Relaxed structures from a DFT study of one Ga atom on free-standing monolayer 1H-MoS2 with a 21.8° tilt boundary of pentagons and heptagons, with S-S bonds

They can include metastable forms and reference structures, such as a clean host or a free molecule. Learned potentials proposed many of the starting structures, and made any amorphous part.

A slab (GaMo40S80, net moment 1 μB), relaxed in r2SCAN+rVV10:
121
Lattice="16.932 0 0 0 20.971 0 0 0 17" pbc="T T F"
S 6.643 1.048 5.947
S 3.719 0.01 6.01
S 12.192 0.004 6.012
S 15.12 1.035 5.962
S 4.206 3.067 5.991
S 12.676 3.054 5.997
S 7.275 4.025 6.02
S 15.744 4.02 6.029
S 1.801 5.025 6.022
S 10.266 5.012 6.02
S 4.81 6.073 6.029
S 13.276 6.066 6.032
S 7.921 7.182 6.042
S 16.385 7.182 6.045
S 2.36 8.209 5.993
S 10.828 8.203 5.994
S 5.456 9.044 5.959
S 13.922 9.045 5.961
S 5.45 11.926 5.96
S 13.917 11.931 5.965
S 2.355 12.763 6
S 10.818 12.766 5.996
S 7.908 13.787 6.045
S 4.794 14.898 6.037
S 13.257 14.902 6.04
S 1.787 15.949 6.034
S 10.244 15.958 6.024
S 7.253 16.942 6.022
S 4.18 17.908 5.999
S 12.646 17.904 5.992
S 6.625 19.919 5.953
S 15.099 19.908 5.952
S 1.243 1.799 6.077
S 9.701 1.78 6.069
S 8.396 10.484 6.06
S 16.864 10.485 6.065
S 16.383 13.788 6.057
S 15.725 16.937 6.051
S 1.218 19.204 6.107
S 9.682 19.2 6.074
Mo 1.982 0.041 7.596
Mo 10.441 0.008 7.586
Mo 4.821 1.421 7.586
Mo 13.292 1.41 7.594
Mo 7.906 2.301 7.58
Mo 16.383 2.303 7.593
Mo 2.426 3.303 7.587
Mo 10.885 3.284 7.582
Mo 5.439 4.374 7.578
Mo 13.904 4.368 7.583
Mo 0.025 5.415 7.581
Mo 8.488 5.411 7.576
Mo 2.979 6.416 7.577
Mo 11.444 6.405 7.576
Mo 6.089 7.395 7.573
Mo 14.552 7.392 7.576
Mo 0.604 8.669 7.575
Mo 9.069 8.67 7.572
Mo 3.751 9.326 7.573
Mo 12.216 9.326 7.572
Mo 6.49 10.485 7.572
Mo 14.955 10.487 7.575
Mo 3.747 11.64 7.576
Mo 12.21 11.647 7.574
Mo 0.603 12.295 7.582
Mo 9.061 12.299 7.574
Mo 6.077 13.574 7.577
Mo 14.545 13.581 7.584
Mo 2.97 14.554 7.589
Mo 11.423 14.563 7.581
Mo 0.024 15.547 7.597
Mo 8.469 15.558 7.579
Mo 5.42 16.599 7.585
Mo 13.867 16.601 7.591
Mo 2.409 17.669 7.598
Mo 10.861 17.689 7.586
Mo 7.885 18.664 7.583
Mo 16.349 18.659 7.602
Mo 13.266 19.544 7.585
Mo 4.802 19.555 7.59
S 1.249 1.813 9.108
S 9.698 1.785 9.096
S 7.276 4.029 9.136
S 15.743 4.035 9.143
S 1.802 5.034 9.14
S 10.263 5.019 9.135
S 4.812 6.078 9.122
S 13.274 6.073 9.124
S 7.92 7.185 9.105
S 16.384 7.187 9.108
S 8.396 10.483 9.085
S 16.861 10.48 9.089
S 7.909 13.782 9.108
S 16.38 13.77 9.118
S 4.804 14.891 9.13
S 13.247 14.89 9.129
S 10.24 15.952 9.139
S 7.258 16.939 9.141
S 1.242 19.2 9.107
S 9.678 19.199 9.094
S 3.733 0.016 9.171
S 12.184 0.002 9.166
S 6.649 1.05 9.217
S 4.213 3.075 9.175
S 12.668 3.065 9.176
S 2.361 8.213 9.156
S 10.827 8.207 9.152
S 5.457 9.044 9.186
S 13.919 9.045 9.187
S 5.452 11.921 9.189
S 13.913 11.923 9.19
S 2.359 12.749 9.163
S 10.815 12.759 9.154
S 1.798 15.936 9.157
S 15.712 16.909 9.164
S 4.197 17.904 9.183
S 12.635 17.907 9.184
S 6.633 19.92 9.217
S 15.088 19.963 9.18
S 15.124 1.095 9.261
Ga 16.461 18.633 11.053

A slab (GaMo40S80, net moment 1 μB), relaxed in r2SCAN+rVV10:
121
Lattice="16.932 0 0 0 20.971 0 0 0 17" pbc="T T F"
S 6.601 1.038 6.005
S 15.079 1.049 6.04
S 6.601 19.933 6.006
S 15.079 19.922 6.04
S 3.695 0 6.098
S 12.15 0 6.109
S 9.684 1.795 6.139
S 4.181 3.059 6.083
S 12.657 3.063 6.076
S 7.269 3.983 6.124
S 15.727 4.028 6.119
S 1.792 5.013 6.116
S 10.257 5.012 6.105
S 4.812 6.06 6.127
S 13.271 6.072 6.122
S 7.92 7.165 6.133
S 16.388 7.181 6.138
S 2.368 8.197 6.094
S 10.828 8.2 6.088
S 5.461 9.041 6.054
S 13.924 9.044 6.053
S 5.461 11.929 6.054
S 13.924 11.926 6.053
S 2.368 12.774 6.094
S 10.829 12.771 6.088
S 7.92 13.805 6.133
S 16.388 13.79 6.138
S 4.812 14.911 6.127
S 13.271 14.899 6.122
S 1.792 15.958 6.116
S 10.257 15.959 6.105
S 15.727 16.943 6.119
S 7.269 16.988 6.124
S 4.181 17.911 6.084
S 12.657 17.908 6.076
S 9.684 19.176 6.139
S 1.206 1.783 6.178
S 8.406 10.485 6.156
S 16.872 10.485 6.159
S 1.207 19.188 6.178
Mo 1.961 0 7.678
Mo 10.367 0 7.67
Mo 4.796 1.413 7.676
Mo 13.257 1.419 7.67
Mo 7.924 2.236 7.668
Mo 16.334 2.308 7.681
Mo 2.407 3.293 7.681
Mo 10.869 3.281 7.668
Mo 5.43 4.351 7.672
Mo 13.886 4.37 7.672
Mo 0.019 5.411 7.676
Mo 8.486 5.388 7.666
Mo 2.979 6.394 7.674
Mo 11.438 6.396 7.666
Mo 6.092 7.382 7.667
Mo 14.553 7.389 7.668
Mo 0.606 8.667 7.67
Mo 9.068 8.659 7.664
Mo 3.761 9.32 7.667
Mo 12.222 9.321 7.664
Mo 6.499 10.485 7.665
Mo 14.961 10.485 7.667
Mo 12.222 11.65 7.664
Mo 3.761 11.65 7.667
Mo 0.606 12.304 7.67
Mo 9.069 12.312 7.665
Mo 6.092 13.588 7.667
Mo 14.553 13.582 7.668
Mo 2.979 14.576 7.674
Mo 11.438 14.575 7.666
Mo 0.019 15.56 7.676
Mo 8.486 15.582 7.666
Mo 5.43 16.62 7.672
Mo 13.886 16.601 7.672
Mo 2.407 17.677 7.681
Mo 10.87 17.689 7.668
Mo 7.924 18.735 7.668
Mo 16.334 18.662 7.681
Mo 4.796 19.558 7.676
Mo 13.257 19.552 7.67
S 12.144 0 9.232
S 1.201 1.785 9.194
S 9.684 1.798 9.197
S 7.275 3.984 9.213
S 15.72 4.038 9.236
S 1.792 5.025 9.237
S 10.256 5.014 9.227
S 4.817 6.065 9.214
S 13.267 6.075 9.214
S 7.921 7.167 9.198
S 16.385 7.186 9.204
S 2.369 8.204 9.245
S 10.828 8.202 9.241
S 8.407 10.485 9.173
S 16.87 10.485 9.179
S 2.369 12.767 9.246
S 10.828 12.769 9.241
S 7.921 13.804 9.198
S 16.385 13.784 9.204
S 4.817 14.906 9.214
S 13.267 14.895 9.214
S 1.792 15.946 9.237
S 10.256 15.956 9.227
S 15.72 16.933 9.236
S 7.275 16.986 9.213
S 1.201 19.185 9.194
S 9.684 19.173 9.197
S 3.705 0 9.257
S 6.609 1.038 9.337
S 15.072 1.061 9.329
S 4.195 3.065 9.268
S 12.651 3.066 9.263
S 5.463 9.043 9.278
S 13.921 9.046 9.279
S 5.463 11.928 9.278
S 13.921 11.925 9.279
S 4.195 17.905 9.269
S 12.651 17.905 9.263
S 6.61 19.932 9.337
S 15.073 19.91 9.329
Ga 0.309 -0.002 10.995

A slab (GaMo40S80, net moment 1 μB), relaxed in r2SCAN+rVV10:
121
Lattice="16.932 0 0 0 20.971 0 0 0 17" pbc="T T F"
S 2.377 8.192 6.707
S 10.814 8.183 6.717
S 5.474 9.029 6.67
S 13.91 9.037 6.658
S 5.474 11.94 6.669
S 13.911 11.934 6.657
S 2.377 12.777 6.706
S 10.814 12.788 6.716
S 6.61 1.046 6.833
S 7.269 3.99 6.845
S 1.814 5.006 6.822
S 10.253 4.981 6.821
S 4.82 6.04 6.802
S 13.255 6.056 6.8
S 7.921 7.156 6.791
S 16.388 7.205 6.769
S 8.406 10.485 6.773
S 16.865 10.485 6.75
S 7.922 13.814 6.789
S 16.388 13.765 6.768
S 4.82 14.929 6.8
S 13.256 14.916 6.798
S 1.815 15.964 6.819
S 10.253 15.992 6.819
S 7.269 16.98 6.842
S 6.609 19.923 6.832
S 3.678 0 6.922
S 4.179 3.04 6.857
S 12.671 3.027 6.891
S 15.734 4.066 6.877
S 15.734 16.906 6.875
S 4.179 17.93 6.855
S 12.671 17.945 6.89
S 12.24 0.001 6.991
S 15.114 1.093 6.975
S 9.703 1.74 6.96
S 1.207 1.788 7.037
S 1.209 19.182 7.035
S 9.702 19.233 6.96
S 15.115 19.88 6.973
Mo 2.991 6.435 8.339
Mo 11.425 6.424 8.339
Mo 6.092 7.399 8.315
Mo 14.547 7.421 8.303
Mo 0.615 8.701 8.278
Mo 9.064 8.676 8.297
Mo 3.76 9.332 8.272
Mo 12.207 9.328 8.271
Mo 6.498 10.485 8.28
Mo 14.951 10.486 8.263
Mo 3.76 11.638 8.271
Mo 12.207 11.644 8.271
Mo 0.615 12.27 8.277
Mo 9.064 12.295 8.296
Mo 6.093 13.571 8.313
Mo 14.547 13.551 8.301
Mo 2.991 14.534 8.336
Mo 11.425 14.548 8.337
Mo 7.897 2.302 8.447
Mo 10.863 3.302 8.437
Mo 5.437 4.374 8.399
Mo 13.887 4.434 8.418
Mo 8.477 5.417 8.366
Mo 0.043 5.505 8.357
Mo 0.044 15.466 8.354
Mo 8.477 15.553 8.364
Mo 13.887 16.538 8.416
Mo 5.437 16.595 8.396
Mo 10.863 17.67 8.435
Mo 7.896 18.666 8.446
Mo 10.46 0.001 8.514
Mo 4.791 1.419 8.479
Mo 16.339 2.471 8.544
Mo 2.42 3.338 8.459
Mo 2.421 17.631 8.456
Mo 16.341 18.501 8.542
Mo 4.791 19.551 8.478
Mo 1.992 -0.002 8.558
Mo 13.278 1.457 8.572
Mo 13.278 19.515 8.571
Ga 16.335 0.001 9.406
S 16.386 7.287 9.845
S 8.391 10.486 9.804
S 16.854 10.486 9.786
S 16.386 13.685 9.843
S 1.807 5.125 9.946
S 10.242 5.078 9.937
S 4.818 6.121 9.895
S 13.25 6.165 9.899
S 7.915 7.22 9.857
S 2.369 8.265 9.876
S 10.819 8.252 9.881
S 5.455 9.064 9.9
S 13.907 9.076 9.892
S 5.455 11.907 9.899
S 13.907 11.896 9.891
S 2.369 12.705 9.874
S 10.819 12.72 9.88
S 7.915 13.751 9.856
S 4.817 14.849 9.893
S 13.25 14.807 9.897
S 1.807 15.845 9.944
S 10.242 15.894 9.935
S 9.688 1.812 9.979
S 4.215 3.119 10.037
S 7.272 4.064 9.962
S 15.748 4.276 9.983
S 15.748 16.697 9.981
S 7.272 16.905 9.96
S 4.215 17.85 10.035
S 9.686 19.159 9.978
S 3.749 -0.001 10.1
S 12.201 0 10.125
S 6.643 1.054 10.086
S 1.293 1.895 10.074
S 12.617 3.182 10.057
S 12.617 17.79 10.055
S 1.294 19.072 10.072
S 6.642 19.913 10.086
S 15.004 1.53 10.343
S 15.006 19.442 10.342

A slab (GaMo40S80, net moment 1 μB), relaxed in r2SCAN+rVV10:
121
Lattice="16.932 0 0 0 20.971 0 0 0 17" pbc="T T F"
S 6.63 1.06 6.022
S 15.093 1.061 6.025
S 5.446 9.057 6.024
S 13.914 9.055 6.026
S 5.445 11.94 6.028
S 13.913 11.942 6.028
S 6.63 19.93 6.023
S 15.095 19.934 6.027
S 3.719 0.01 6.081
S 12.181 0.011 6.08
S 9.685 1.788 6.141
S 4.189 3.075 6.065
S 12.653 3.072 6.06
S 7.258 4.038 6.089
S 15.725 4.037 6.096
S 1.789 5.027 6.094
S 10.249 5.027 6.086
S 4.796 6.083 6.099
S 13.261 6.081 6.098
S 7.907 7.195 6.108
S 16.377 7.192 6.114
S 2.351 8.218 6.062
S 10.816 8.218 6.057
S 8.389 10.498 6.126
S 16.857 10.499 6.13
S 2.35 12.778 6.066
S 10.815 12.779 6.061
S 7.907 13.8 6.113
S 16.376 13.804 6.119
S 4.795 14.911 6.105
S 13.261 14.915 6.103
S 1.788 15.966 6.1
S 10.249 15.968 6.092
S 7.258 16.955 6.094
S 15.726 16.959 6.102
S 4.189 17.917 6.069
S 12.653 17.923 6.064
S 9.684 19.206 6.144
S 1.222 1.791 6.162
S 1.224 19.199 6.164
Mo 10.868 3.299 7.65
Mo 8.474 5.426 7.643
Mo 2.966 6.424 7.647
Mo 11.428 6.422 7.641
Mo 6.076 7.407 7.64
Mo 14.541 7.405 7.641
Mo 0.595 8.684 7.642
Mo 9.06 8.684 7.637
Mo 3.743 9.338 7.639
Mo 12.206 9.338 7.636
Mo 6.482 10.497 7.638
Mo 14.948 10.498 7.64
Mo 3.742 11.656 7.642
Mo 12.205 11.656 7.638
Mo 0.594 12.312 7.645
Mo 9.059 12.311 7.64
Mo 6.076 13.587 7.645
Mo 14.54 13.591 7.646
Mo 11.428 14.574 7.646
Mo 8.474 15.569 7.648
Mo 1.984 0.009 7.663
Mo 10.434 0.013 7.658
Mo 4.807 1.431 7.66
Mo 13.268 1.429 7.655
Mo 7.891 2.316 7.651
Mo 16.345 2.325 7.662
Mo 2.416 3.31 7.66
Mo 5.425 4.385 7.651
Mo 13.885 4.383 7.65
Mo 0.012 5.424 7.651
Mo 2.965 14.57 7.653
Mo 0.011 15.572 7.657
Mo 5.425 16.609 7.656
Mo 13.885 16.614 7.656
Mo 2.416 17.682 7.665
Mo 10.869 17.697 7.654
Mo 7.89 18.676 7.655
Mo 16.348 18.674 7.666
Mo 4.807 19.563 7.662
Mo 13.268 19.567 7.658
S 3.729 0.012 9.245
S 12.176 0.014 9.237
S 1.216 1.798 9.173
S 9.685 1.796 9.164
S 4.201 3.086 9.249
S 12.648 3.081 9.243
S 7.264 4.045 9.206
S 15.719 4.053 9.215
S 1.789 5.044 9.211
S 10.248 5.036 9.201
S 4.8 6.092 9.192
S 13.257 6.09 9.189
S 7.909 7.2 9.171
S 16.374 7.201 9.175
S 2.352 8.226 9.222
S 10.815 8.223 9.217
S 8.39 10.496 9.15
S 16.854 10.496 9.154
S 2.351 12.766 9.226
S 10.815 12.771 9.221
S 7.909 13.793 9.176
S 16.372 13.794 9.18
S 4.799 14.901 9.198
S 13.257 14.906 9.195
S 1.788 15.95 9.217
S 10.248 15.96 9.206
S 7.264 16.949 9.212
S 15.72 16.946 9.219
S 12.648 17.917 9.248
S 1.218 19.195 9.177
S 9.684 19.202 9.167
S 6.639 1.063 9.289
S 15.09 1.075 9.309
S 5.447 9.058 9.253
S 13.909 9.057 9.252
S 5.446 11.933 9.256
S 13.908 11.935 9.254
S 4.201 17.909 9.253
S 6.637 19.931 9.291
S 15.092 19.925 9.31
Ga 0.328 0.011 10.978

A slab (GaMo40S80, net moment 1 μB), relaxed in r2SCAN+rVV10:
121
Lattice="16.932 0 0 0 20.971 0 0 0 17" pbc="T T F"
S 3.675 0 6.919
S 12.285 0.001 6.931
S 6.618 1.05 6.879
S 15.092 1.435 6.857
S 4.2 3.082 6.909
S 12.633 3.145 6.918
S 7.275 4.026 6.943
S 15.751 4.269 6.944
S 10.243 5.042 6.941
S 1.824 5.091 6.937
S 13.244 6.144 6.949
S 2.382 8.242 6.914
S 10.81 8.23 6.916
S 5.47 9.048 6.887
S 13.903 9.067 6.882
S 5.47 11.922 6.887
S 13.903 11.904 6.882
S 2.381 12.728 6.914
S 10.809 12.741 6.916
S 13.243 14.828 6.949
S 1.823 15.879 6.937
S 10.242 15.93 6.941
S 15.75 16.701 6.944
S 7.274 16.943 6.942
S 12.632 17.827 6.918
S 4.198 17.888 6.909
S 15.091 19.536 6.857
S 6.615 19.918 6.88
S 9.708 1.763 6.996
S 1.238 1.875 6.995
S 4.828 6.084 6.955
S 7.919 7.191 6.966
S 16.391 7.292 6.958
S 8.398 10.485 6.984
S 16.857 10.485 6.978
S 16.391 13.679 6.958
S 7.919 13.779 6.966
S 4.827 14.886 6.955
S 1.237 19.096 6.995
S 9.706 19.211 6.996
Mo 1.939 0 8.501
Mo 10.523 0.002 8.501
Ga 16.009 0 8.498
Mo 4.778 1.419 8.501
Mo 13.28 1.509 8.501
Mo 7.9 2.302 8.501
Mo 16.356 2.58 8.501
Mo 10.858 3.32 8.501
Mo 2.429 3.358 8.501
Mo 5.443 4.374 8.502
Mo 13.882 4.481 8.502
Mo 8.476 5.422 8.502
Mo 0.059 5.572 8.502
Mo 11.415 6.442 8.502
Mo 3.003 6.453 8.502
Mo 6.099 7.403 8.502
Mo 14.548 7.447 8.502
Mo 0.623 8.724 8.502
Mo 9.061 8.68 8.502
Mo 3.763 9.336 8.503
Mo 12.202 9.332 8.503
Mo 6.503 10.485 8.503
Mo 14.95 10.486 8.503
Mo 3.763 11.634 8.502
Mo 12.202 11.639 8.503
Mo 0.623 12.247 8.502
Mo 9.061 12.291 8.502
Mo 14.547 13.524 8.502
Mo 6.098 13.567 8.502
Mo 3.002 14.517 8.502
Mo 11.414 14.529 8.502
Mo 0.058 15.399 8.502
Mo 8.475 15.549 8.502
Mo 13.881 16.49 8.501
Mo 5.442 16.596 8.502
Mo 2.428 17.612 8.501
Mo 10.856 17.652 8.501
Mo 16.355 18.391 8.501
Mo 7.897 18.666 8.501
Mo 13.279 19.462 8.5
Mo 4.776 19.551 8.501
S 9.709 1.762 10.007
S 1.238 1.875 10.007
S 4.828 6.083 10.05
S 7.919 7.191 10.038
S 16.391 7.291 10.047
S 8.398 10.485 10.021
S 16.857 10.485 10.027
S 16.391 13.68 10.046
S 7.919 13.78 10.038
S 4.827 14.887 10.049
S 1.237 19.096 10.007
S 9.706 19.211 10.006
S 3.674 0 10.082
S 12.285 0 10.07
S 6.617 1.05 10.123
S 15.092 1.433 10.143
S 4.199 3.082 10.094
S 12.634 3.143 10.085
S 7.275 4.025 10.06
S 15.751 4.268 10.059
S 10.243 5.041 10.063
S 1.824 5.091 10.067
S 13.244 6.143 10.055
S 2.382 8.242 10.091
S 10.81 8.23 10.088
S 5.47 9.048 10.118
S 13.903 9.067 10.123
S 5.47 11.922 10.118
S 13.903 11.904 10.123
S 2.381 12.728 10.091
S 10.809 12.742 10.088
S 13.243 14.828 10.054
S 1.823 15.88 10.066
S 10.242 15.931 10.062
S 15.75 16.702 10.058
S 7.274 16.944 10.061
S 12.632 17.828 10.084
S 4.198 17.888 10.094
S 15.091 19.538 10.143
S 6.615 19.918 10.123
